Crystal record: Rb2CsNbS4 (I-42m)

This crystal was modelled from Rb2KNbO4 (I-42m; itself a constructed crystal) by replacing K by Cs, then replacing O by S.

Our DFT code relaxed the cell in PBEsol, with our DFT code's soft PAW datasets, plane waves to 420 eV, Gaussian smearing of 0.02 eV. That geometry also served for the hybrid HSE06 (our DFT code). A copy was also relaxed with the machine-learned potential SevenNet-0.

Computing times, on virtual CPUs of a shared AMD EPYC server
Method | k-points | One run
PBEsol (our DFT code) | 5×5×5 | 32 s on 1 CPU
HSE06 (our DFT code) | 3×3×3 | 46 s on 1 CPU
RS-DDH (our DFT code) | 3×3×3 | 72 s on 1 CPU
SevenNet-0 | n/a | under 1 s on 1 CPU
One run is the wall time to compute the 8-atom cell from scratch, at fixed geometry with those k-points, plus any analysis of its bands, orbitals and charges, which differs between methods. One run of RS-DDH (our DFT code) leaves out the run for its permittivity.

A machine-learned potential finds that this structure, once disturbed, distorts and gains at least 50 meV per atom. The formation energy's elemental references include the S8 molecule.

The crystal is tetragonal (I-42m). Its primitive cell in POSCAR format:
Rb2CsNbS4
1.0
-3.6579 3.6579 5.9864
3.6579 -3.6579 5.9864
3.6579 3.6579 -5.9864
S Cs Rb Nb
4 1 2 1
Direct
0.2113 0.5766 0
0.4234 0.4234 0.6347
0.5766 0.2113 0
0.7887 0.7887 0.3653
0 0 0
0.25 0.75 0.5
0.75 0.25 0.5
0.5 0.5 0

Band gap (eV): PBEsol gives 2.49, HSE06 gives 3.48
Formation energy (eV/atom): PBEsol gives −1.173, SevenNet-0 gives −1.205
Volume per atom (Å³): PBEsol gives 40.05, SevenNet-0 gives 43.22
Bulk modulus (GPa): SevenNet-0 gives 13

In PBEsol the gap is direct; the valence edge is mainly S p; the conduction edge is mainly Nb d and Cs s. The hybrid RS-DDH in our DFT code disagrees on the band gap, giving 4.72 eV. r2SCAN in our DFT code has no result, as its relaxation didn't settle in 14 steps. r2SCAN in the program VASP has no result, as its relaxation didn't settle in 14 steps.

At 0 K, PBEsol finds almost no stiffness against one strain.